Relaxed structures from a DFT study of EtCOOH adsorbed on Ru(0001), with a quarter layer of O in hcp hollows (2×2)

They can include metastable forms and reference structures, such as a clean host or a free molecule. Learned potentials proposed many of the starting structures, and made any amorphous part.

A slab (C3H6O6Ru64), relaxed in r2SCAN+rVV10 with the first 32 atoms held:
79
Lattice="10.788 0 0 -5.394 9.3427 0 0 0 28" pbc="T T F"
Ru 0 1.557 5
Ru 2.697 1.557 5
Ru 5.394 1.557 5
Ru 8.091 1.557 5
Ru -1.349 3.893 5
Ru 1.349 3.893 5
Ru 4.045 3.893 5
Ru 6.743 3.893 5
Ru -2.697 6.229 5
Ru 0 6.229 5
Ru 2.697 6.229 5
Ru 5.394 6.229 5
Ru -4.045 8.564 5
Ru -1.349 8.564 5
Ru 1.349 8.564 5
Ru 4.045 8.564 5
Ru 1.349 0.779 7.126
Ru 4.045 0.779 7.126
Ru 6.743 0.779 7.126
Ru 9.44 0.779 7.126
Ru 0 3.114 7.126
Ru 2.697 3.114 7.126
Ru 5.394 3.114 7.126
Ru 8.091 3.114 7.126
Ru -1.349 5.45 7.126
Ru 1.349 5.45 7.126
Ru 4.045 5.45 7.126
Ru 6.743 5.45 7.126
Ru -2.697 7.786 7.126
Ru 0 7.786 7.126
Ru 2.697 7.786 7.126
Ru 5.394 7.786 7.126
Ru 0.005 1.553 9.216
Ru 5.402 1.552 9.216
Ru -2.69 6.225 9.212
Ru 2.703 6.227 9.216
Ru 2.701 1.53 9.27
Ru 8.095 1.527 9.271
Ru -1.322 3.905 9.273
Ru 1.331 3.903 9.269
Ru 4.071 3.903 9.269
Ru 6.72 3.909 9.264
Ru 0.003 6.2 9.273
Ru 5.399 6.2 9.274
Ru -4.019 8.575 9.275
Ru -1.374 8.576 9.265
Ru 1.377 8.576 9.271
Ru 4.019 8.58 9.271
Ru 3.974 0.721 11.345
Ru 2.706 3.109 11.303
Ru 8.087 3.112 11.266
Ru 5.409 3.205 11.343
Ru 0.001 7.791 11.266
Ru 5.392 7.787 11.269
Ru 1.429 0.718 11.358
Ru 6.822 0.733 11.372
Ru 9.359 0.736 11.366
Ru -0.012 3.203 11.351
Ru -1.263 5.401 11.363
Ru 1.266 5.417 11.352
Ru 4.139 5.411 11.357
Ru 6.668 5.406 11.362
Ru -2.696 7.872 11.362
Ru 2.694 7.877 11.366
O 0.012 1.554 12.488
O 5.374 1.569 12.543
O -2.692 6.226 12.494
O 2.707 6.221 12.489
O 2.528 3.227 13.412
H 4.598 2.076 13.878
C 3.031 3.014 14.519
O 4.156 2.383 14.724
H 0.345 3.616 14.947
H 1.248 5.125 14.865
C 1.058 4.246 15.481
C 2.345 3.491 15.762
H 3.071 4.102 16.307
H 2.177 2.611 16.391
H 0.6 4.571 16.415

A slab (C3H6O6Ru64), relaxed in r2SCAN+rVV10 with the first 32 atoms held:
79
Lattice="10.788 0 0 -5.394 9.3427 0 0 0 28" pbc="T T F"
Ru 0 1.557 5
Ru 2.697 1.557 5
Ru 5.394 1.557 5
Ru 8.091 1.557 5
Ru -1.349 3.893 5
Ru 1.349 3.893 5
Ru 4.045 3.893 5
Ru 6.743 3.893 5
Ru -2.697 6.229 5
Ru 0 6.229 5
Ru 2.697 6.229 5
Ru 5.394 6.229 5
Ru -4.045 8.564 5
Ru -1.349 8.564 5
Ru 1.349 8.564 5
Ru 4.045 8.564 5
Ru 1.349 0.779 7.126
Ru 4.045 0.779 7.126
Ru 6.743 0.779 7.126
Ru 9.44 0.779 7.126
Ru 0 3.114 7.126
Ru 2.697 3.114 7.126
Ru 5.394 3.114 7.126
Ru 8.091 3.114 7.126
Ru -1.349 5.45 7.126
Ru 1.349 5.45 7.126
Ru 4.045 5.45 7.126
Ru 6.743 5.45 7.126
Ru -2.697 7.786 7.126
Ru 0 7.786 7.126
Ru 2.697 7.786 7.126
Ru 5.394 7.786 7.126
Ru 0.006 1.553 9.216
Ru 5.403 1.553 9.215
Ru -2.691 6.225 9.212
Ru 2.705 6.226 9.216
Ru 2.702 1.53 9.269
Ru 8.097 1.527 9.271
Ru -1.323 3.905 9.268
Ru 1.327 3.907 9.267
Ru 4.066 3.9 9.272
Ru 6.718 3.908 9.27
Ru 0.005 6.2 9.274
Ru 5.399 6.199 9.273
Ru -4.018 8.572 9.268
Ru -1.372 8.578 9.27
Ru 1.378 8.575 9.274
Ru 4.02 8.58 9.268
Ru 1.43 0.716 11.347
Ru 2.686 3.108 11.304
Ru 8.094 3.112 11.266
Ru -0.013 3.205 11.344
Ru 0.001 7.788 11.269
Ru 5.393 7.79 11.265
Ru 3.973 0.722 11.355
Ru 6.831 0.73 11.367
Ru 9.368 0.737 11.371
Ru 5.407 3.203 11.351
Ru -1.265 5.401 11.363
Ru 1.265 5.416 11.356
Ru 4.138 5.411 11.354
Ru 6.666 5.406 11.362
Ru -2.698 7.872 11.362
Ru 2.699 7.877 11.366
O 0.031 1.567 12.542
O 5.394 1.554 12.488
O -2.689 6.226 12.494
O 2.701 6.22 12.488
O 2.859 3.211 13.414
H 0.811 2.02 13.878
C 2.389 2.937 14.522
O 1.274 2.288 14.727
H 5.085 3.519 14.904
H 4.181 5.03 14.919
C 4.388 4.122 15.488
C 3.109 3.354 15.767
H 3.294 2.442 16.344
H 2.4 3.936 16.364
H 4.872 4.402 16.423

A slab (C3H6O6Ru64), relaxed in r2SCAN+rVV10 with the first 32 atoms held:
79
Lattice="10.788 0 0 -5.394 9.3427 0 0 0 28" pbc="T T F"
Ru 0 1.557 5
Ru 2.697 1.557 5
Ru 5.394 1.557 5
Ru 8.091 1.557 5
Ru -1.349 3.893 5
Ru 1.349 3.893 5
Ru 4.045 3.893 5
Ru 6.743 3.893 5
Ru -2.697 6.229 5
Ru 0 6.229 5
Ru 2.697 6.229 5
Ru 5.394 6.229 5
Ru -4.045 8.564 5
Ru -1.349 8.564 5
Ru 1.349 8.564 5
Ru 4.045 8.564 5
Ru 1.349 0.779 7.126
Ru 4.045 0.779 7.126
Ru 6.743 0.779 7.126
Ru 9.44 0.779 7.126
Ru 0 3.114 7.126
Ru 2.697 3.114 7.126
Ru 5.394 3.114 7.126
Ru 8.091 3.114 7.126
Ru -1.349 5.45 7.126
Ru 1.349 5.45 7.126
Ru 4.045 5.45 7.126
Ru 6.743 5.45 7.126
Ru -2.697 7.786 7.126
Ru 0 7.786 7.126
Ru 2.697 7.786 7.126
Ru 5.394 7.786 7.126
Ru 0.006 1.552 9.216
Ru 5.402 1.552 9.215
Ru -2.69 6.225 9.211
Ru 2.704 6.226 9.216
Ru 2.702 1.537 9.274
Ru 8.096 1.526 9.274
Ru -1.321 3.903 9.274
Ru 1.327 3.904 9.268
Ru 4.071 3.901 9.271
Ru 6.718 3.906 9.27
Ru 0.002 6.2 9.267
Ru 5.401 6.2 9.268
Ru -4.018 8.575 9.274
Ru -1.374 8.578 9.27
Ru 1.378 8.575 9.271
Ru 4.02 8.578 9.268
Ru 2.697 3.127 11.309
Ru 8.09 3.112 11.269
Ru 1.264 5.416 11.341
Ru 4.141 5.411 11.347
Ru 0.004 7.784 11.265
Ru 5.389 7.784 11.265
Ru 1.428 0.718 11.355
Ru 3.976 0.723 11.352
Ru 6.829 0.727 11.366
Ru 9.362 0.732 11.366
Ru -0.012 3.204 11.355
Ru 5.407 3.205 11.356
Ru -1.264 5.403 11.363
Ru 6.668 5.409 11.361
Ru -2.697 7.874 11.362
Ru 2.697 7.869 11.37
O 0.009 1.559 12.488
O 5.398 1.559 12.486
O -2.69 6.223 12.494
O 2.704 6.197 12.542
O 2.681 2.913 13.425
H 2.638 5.299 13.846
C 2.592 3.481 14.52
O 2.575 4.77 14.701
H 1.656 1.963 15.593
H 3.385 2.005 15.759
C 2.496 2.644 15.76
C 2.352 3.412 17.062
H 1.451 4.024 17.061
H 3.203 4.071 17.228
H 2.291 2.715 17.898

A slab (C3H6O6Ru64), relaxed in rev-vdW-DF2 with the first 32 atoms held:
79
Lattice="10.8452 0 0 -5.4226 9.3922 0 0 0 28.1484" pbc="T T F"
Ru 0 1.565 5.027
Ru 2.711 1.565 5.027
Ru 5.423 1.565 5.027
Ru 8.134 1.565 5.027
Ru -1.356 3.914 5.027
Ru 1.356 3.914 5.027
Ru 4.066 3.914 5.027
Ru 6.779 3.914 5.027
Ru -2.711 6.262 5.027
Ru 0 6.262 5.027
Ru 2.711 6.262 5.027
Ru 5.423 6.262 5.027
Ru -4.066 8.609 5.027
Ru -1.356 8.609 5.027
Ru 1.356 8.609 5.027
Ru 4.066 8.609 5.027
Ru 1.356 0.783 7.164
Ru 4.066 0.783 7.164
Ru 6.779 0.783 7.164
Ru 9.49 0.783 7.164
Ru 0 3.131 7.164
Ru 2.711 3.131 7.164
Ru 5.423 3.131 7.164
Ru 8.134 3.131 7.164
Ru -1.356 5.479 7.164
Ru 1.356 5.479 7.164
Ru 4.066 5.479 7.164
Ru 6.779 5.479 7.164
Ru -2.711 7.827 7.164
Ru 0 7.827 7.164
Ru 2.711 7.827 7.164
Ru 5.423 7.827 7.164
Ru 2.714 1.542 9.318
Ru 8.137 1.537 9.318
Ru 0.005 1.561 9.266
Ru 5.43 1.561 9.266
Ru -1.331 3.925 9.319
Ru 1.34 3.922 9.318
Ru 4.089 3.923 9.318
Ru 6.757 3.928 9.311
Ru 0.003 6.234 9.319
Ru 5.426 6.235 9.321
Ru -2.705 6.258 9.263
Ru 2.717 6.26 9.266
Ru -4.042 8.62 9.321
Ru -1.379 8.62 9.311
Ru 1.381 8.621 9.317
Ru 4.043 8.624 9.317
Ru 8.13 3.128 11.327
Ru 0 7.832 11.327
Ru 5.42 7.828 11.33
Ru 1.434 0.722 11.417
Ru 3.998 0.726 11.401
Ru 6.856 0.738 11.431
Ru 9.411 0.741 11.425
Ru 2.722 3.125 11.373
Ru -0.014 3.216 11.41
Ru 5.438 3.22 11.402
Ru -1.272 5.431 11.422
Ru 1.275 5.448 11.41
Ru 4.159 5.442 11.417
Ru 6.706 5.437 11.421
Ru -2.711 7.911 11.421
Ru 2.708 7.916 11.425
O 0.011 1.561 12.556
O 5.403 1.577 12.607
O -2.706 6.259 12.56
O 2.72 6.254 12.555
O 2.551 3.218 13.489
H 4.621 2.015 13.95
C 3.023 2.929 14.603
O 4.145 2.277 14.807
H 0.294 3.446 15.014
H 1.166 4.991 15.019
C 0.99 4.07 15.592
C 2.296 3.331 15.856
H 2.135 2.41 16.442
H 2.998 3.938 16.453
H 0.508 4.339 16.541

A slab (C3H6O6Ru64), relaxed in vdW-DF2 with the first 32 atoms held:
79
Lattice="11.1785 0 0 -5.5893 9.6809 0 0 0 29.0136" pbc="T T F"
Ru 0 1.613 5.181
Ru 2.795 1.613 5.181
Ru 5.589 1.613 5.181
Ru 8.384 1.613 5.181
Ru -1.398 4.034 5.181
Ru 1.398 4.034 5.181
Ru 4.191 4.034 5.181
Ru 6.987 4.034 5.181
Ru -2.795 6.455 5.181
Ru 0 6.455 5.181
Ru 2.795 6.455 5.181
Ru 5.589 6.455 5.181
Ru -4.191 8.874 5.181
Ru -1.398 8.874 5.181
Ru 1.398 8.874 5.181
Ru 4.191 8.874 5.181
Ru 1.398 0.807 7.384
Ru 4.191 0.807 7.384
Ru 6.987 0.807 7.384
Ru 9.782 0.807 7.384
Ru 0 3.227 7.384
Ru 2.795 3.227 7.384
Ru 5.589 3.227 7.384
Ru 8.384 3.227 7.384
Ru -1.398 5.647 7.384
Ru 1.398 5.647 7.384
Ru 4.191 5.647 7.384
Ru 6.987 5.647 7.384
Ru -2.795 8.068 7.384
Ru 0 8.068 7.384
Ru 2.795 8.068 7.384
Ru 5.589 8.068 7.384
Ru 0.004 1.61 9.543
Ru 5.596 1.61 9.543
Ru -2.789 6.451 9.539
Ru 2.8 6.453 9.543
Ru 2.797 1.586 9.609
Ru 8.386 1.579 9.608
Ru -1.367 4.048 9.609
Ru 1.378 4.045 9.61
Ru 4.217 4.046 9.609
Ru 6.961 4.052 9.6
Ru 0.003 6.42 9.609
Ru 5.592 6.422 9.61
Ru -4.163 8.888 9.61
Ru -1.425 8.888 9.599
Ru 1.428 8.89 9.608
Ru 4.162 8.892 9.606
Ru 2.808 3.22 11.715
Ru 8.38 3.224 11.667
Ru 0 8.073 11.667
Ru 5.586 8.069 11.67
Ru 1.489 0.736 11.772
Ru 4.108 0.738 11.754
Ru 7.079 0.754 11.791
Ru 9.687 0.758 11.782
Ru -0.014 3.329 11.766
Ru 5.607 3.335 11.755
Ru -1.3 5.591 11.778
Ru 1.302 5.609 11.766
Ru 4.299 5.604 11.772
Ru 6.902 5.598 11.775
Ru -2.794 8.166 11.776
Ru 2.79 8.174 11.782
O 0.012 1.609 12.898
O 5.564 1.629 12.948
O 2.804 6.447 12.897
O -2.789 6.451 12.905
O 2.675 3.28 13.937
H 4.74 2.073 14.41
C 3.12 2.962 15.051
O 4.261 2.301 15.259
H 0.358 3.321 15.501
H 1.126 4.91 15.525
C 1.012 3.976 16.078
C 2.377 3.312 16.326
H 2.276 2.389 16.905
H 3.036 3.961 16.913
H 0.529 4.196 17.031
